Relaxed structures: Pna21 ZnGeN2(010) on Pna21 CdP2(100)

1 cell of ZnGeN2(010) on 1 of CdP2(100), with [001] along [001]; the film is strained by −0.2% and −0.7% in the plane and +0.4% along its normal. The learned potential PET-MAD placed the film on the substrate, for up to three pairs of terminations. DFT then relaxed up to 6 Å on each side of the interface, with the rest of the substrate held and the rest of the film rigid, and the same atoms of each slab alone.

The interface (8 Cd, 12 Ge, 24 N, 16 P and 12 Zn atoms), relaxed in r2SCAN+rVV10:
72
Lattice="5.1701 0 0 0 5.4024 0 0 0 50.4" pbc="T T F"
P 4.522 2.498 6.665
Cd 2.795 0.645 6.95
P 3.411 3.843 7.957
P 0.71 1.497 8.109
P 1.788 3.017 9.216
Cd 0.014 4.845 9.556
Cd 2.588 2.16 11.449
P 4.375 0.318 11.784
P 3.357 4.176 12.908
P 0.772 1.226 13.032
P 1.79 5.085 14.156
Cd 0.003 3.242 14.491
Cd 2.588 0.541 16.409
P 4.375 2.384 16.744
P 3.357 3.927 17.867
P 0.772 1.475 17.992
P 1.79 3.019 19.116
Cd 0.003 4.861 19.45
Cd 2.602 2.209 21.374
P 4.317 0.303 21.681
P 0.767 1.224 22.842
P 3.275 4.237 22.899
P 1.603 5.028 24.123
Cd 5.107 3.107 24.263
N 1.911 0.244 25.67
Ge 2.423 2.174 25.682
Zn 5.102 0.304 26.148
N 4.304 2.065 26.065
N 1.734 2.747 27.408
Zn 2.442 4.638 27.439
Ge 5.063 2.835 27.555
N 4.465 4.6 27.629
Ge 5.045 0.139 29.149
N 4.486 1.898 29.055
Zn 2.458 1.96 29.091
N 1.732 0.051 29.184
N 4.313 4.75 30.636
Zn 5.05 2.86 30.742
Ge 2.455 4.69 30.716
N 1.901 2.925 30.817
N 1.903 0.224 32.231
Zn 5.042 0.149 32.335
Ge 2.461 1.992 32.328
N 4.318 2.046 32.425
N 1.733 2.758 33.847
Ge 5.045 2.812 33.944
Zn 2.459 4.654 33.938
N 4.487 4.58 34.041
N 4.486 1.879 35.455
N 1.733 0.056 35.648
Ge 5.045 0.111 35.553
Zn 2.457 1.953 35.558
N 4.319 4.747 37.071
Zn 5.042 2.85 37.16
Ge 2.461 4.693 37.167
N 1.901 2.925 37.264
N 1.903 0.224 38.678
Zn 5.042 0.149 38.782
Ge 2.461 1.992 38.775
N 4.318 2.046 38.872
N 1.74 2.751 40.3
Zn 2.464 4.651 40.344
Ge 5.053 2.813 40.379
N 4.495 4.585 40.479
N 4.495 1.881 41.902
Ge 5.033 0.121 42.01
N 1.722 0.073 42.106
Zn 2.473 1.92 42.063
Ge 2.554 4.4 43.326
Zn 0.025 2.957 43.466
N 4.301 4.708 43.485
N 1.895 2.842 43.774

The strained slab of Pna21 ZnGeN2(010) alone (12 Ge, 24 N and 12 Zn atoms), relaxed in r2SCAN+rVV10:
48
Lattice="5.1701 0 0 0 5.4024 0 0 0 32" pbc="T T F"
N 1.875 0.149 6.971
Zn 5.169 0.261 7.278
N 4.277 2.02 7.268
Ge 2.526 1.719 7.406
N 1.698 2.789 8.65
Ge 5.008 2.837 8.738
Zn 2.442 4.642 8.682
N 4.458 4.597 8.85
N 4.466 1.903 10.275
N 1.711 0.068 10.448
Ge 5.024 0.132 10.367
Zn 2.436 1.969 10.394
N 4.293 4.766 11.881
Zn 5.016 2.868 11.972
Ge 2.435 4.712 11.968
N 1.875 2.943 12.069
N 1.877 0.242 13.483
Zn 5.016 0.168 13.587
Ge 2.434 2.011 13.579
N 4.292 2.065 13.676
N 1.706 2.777 15.098
Ge 5.019 2.83 15.195
Zn 2.433 4.673 15.189
N 4.461 4.599 15.293
N 4.46 1.898 16.706
Ge 5.019 0.13 16.804
Zn 2.431 1.972 16.81
N 1.707 0.074 16.899
N 4.293 4.766 18.323
Zn 5.015 2.869 18.411
Ge 2.434 4.712 18.418
N 1.875 2.943 18.515
N 1.877 0.242 19.929
Zn 5.016 0.168 20.034
Ge 2.434 2.011 20.026
N 4.292 2.065 20.123
N 1.714 2.769 21.552
Ge 5.027 2.832 21.63
Zn 2.438 4.67 21.595
N 4.468 4.604 21.731
N 4.468 1.9 23.154
Ge 5.006 0.139 23.261
Zn 2.447 1.939 23.315
N 1.696 0.091 23.357
Ge 2.528 4.419 24.578
Zn 5.169 2.976 24.717
N 4.275 4.727 24.737
N 1.868 2.86 25.025

The interface (8 Cd, 12 Ge, 24 N, 16 P and 12 Zn atoms), relaxed in r2SCAN+rVV10:
72
Lattice="5.1701 0 0 0 5.4024 0 0 0 50.4" pbc="T T F"
P 4.522 2.498 6.643
Cd 2.795 0.645 6.928
P 3.411 3.843 7.935
P 0.71 1.497 8.087
P 1.788 3.017 9.194
Cd 0.014 4.845 9.534
Cd 2.588 2.16 11.427
P 4.375 0.318 11.762
P 3.357 4.176 12.886
P 0.772 1.226 13.01
P 1.79 5.085 14.134
Cd 0.003 3.242 14.469
Cd 2.588 0.541 16.387
P 4.375 2.384 16.722
P 3.357 3.927 17.845
P 0.772 1.475 17.97
P 1.79 3.019 19.094
Cd 0.003 4.861 19.429
Cd 2.585 2.12 21.33
P 4.418 0.329 21.678
P 3.22 4.245 22.734
P 0.806 1.201 22.939
Cd 4.907 3.203 24.223
P 1.667 4.963 24.158
N 2.253 0.234 25.615
Ge 4.241 0.239 25.729
N 4.682 2.072 26.128
Zn 1.477 1.932 26.189
Zn 1.488 4.843 27.492
N 4.623 4.822 27.456
N 2.241 2.976 27.647
Ge 4.108 3.056 27.571
Zn 4.091 0.379 29.128
N 4.815 2.279 29.095
N 2.054 0.442 29.216
Ge 1.494 2.212 29.183
N 2.07 3.159 30.666
Zn 4.095 3.089 30.777
Ge 1.501 4.924 30.751
N 4.816 4.984 30.849
N 2.232 0.294 32.271
Ge 4.09 0.347 32.368
Zn 1.506 2.19 32.362
N 4.647 2.116 32.465
N 4.649 4.817 33.879
Ge 4.089 3.049 33.977
Zn 1.507 4.891 33.982
N 2.232 2.993 34.072
N 4.816 2.283 35.495
Zn 4.093 0.386 35.584
Ge 1.504 2.228 35.591
N 2.063 0.46 35.688
N 2.062 3.162 37.102
Zn 4.092 3.087 37.206
Ge 1.504 4.93 37.199
N 4.816 4.984 37.296
N 2.232 0.294 38.718
Ge 4.09 0.347 38.815
Zn 1.506 2.19 38.808
N 4.647 2.116 38.912
N 4.639 4.826 40.335
Ge 4.084 3.053 40.409
Zn 1.498 4.873 40.387
N 2.225 2.979 40.516
N 4.806 2.294 41.942
Ge 1.49 2.214 42.047
Zn 4.085 0.421 42.098
N 2.079 0.464 42.152
Ge 1.286 4.766 43.381
N 2.068 3.151 43.536
Zn 3.974 3.32 43.47
N 4.787 5.026 43.79

The strained slab of Pna21 ZnGeN2(010) alone (12 Ge, 24 N and 12 Zn atoms), relaxed in r2SCAN+rVV10:
48
Lattice="5.1701 0 0 0 5.4024 0 0 0 32" pbc="T T F"
N 2.209 0.22 6.997
Zn 1.412 1.94 7.3
N 4.668 2.089 7.257
Ge 3.887 0.468 7.388
N 4.677 4.779 8.641
Ge 4.092 3.027 8.736
Zn 1.514 4.819 8.677
N 2.239 2.952 8.853
N 4.824 2.262 10.275
Zn 4.1 0.367 10.387
Ge 1.512 2.184 10.374
N 2.071 0.413 10.451
N 2.076 3.122 11.88
Zn 4.103 3.05 11.978
Ge 1.52 4.889 11.964
N 4.831 4.947 12.064
N 2.246 0.257 13.486
Ge 4.104 0.31 13.582
Zn 1.52 2.153 13.576
N 4.662 2.079 13.68
N 4.663 4.78 15.094
Ge 4.104 3.012 15.191
Zn 1.522 4.854 15.197
N 2.246 2.957 15.287
N 4.83 2.246 16.71
Zn 4.107 0.349 16.799
Ge 1.518 2.192 16.806
N 2.078 0.423 16.903
N 2.076 3.125 18.317
Zn 4.107 3.05 18.421
Ge 1.519 4.893 18.414
N 4.831 4.947 18.511
N 2.246 0.257 19.932
Ge 4.104 0.31 20.029
Zn 1.52 2.153 20.023
N 4.662 2.079 20.127
N 4.653 4.789 21.55
Ge 4.098 3.017 21.624
Zn 1.512 4.837 21.602
N 2.24 2.942 21.731
N 4.821 2.257 23.157
Zn 4.1 0.385 23.313
Ge 1.505 2.177 23.262
N 2.093 0.427 23.367
Ge 1.3 4.73 24.596
Zn 3.989 3.283 24.685
N 2.082 3.114 24.751
N 4.802 4.989 25.005
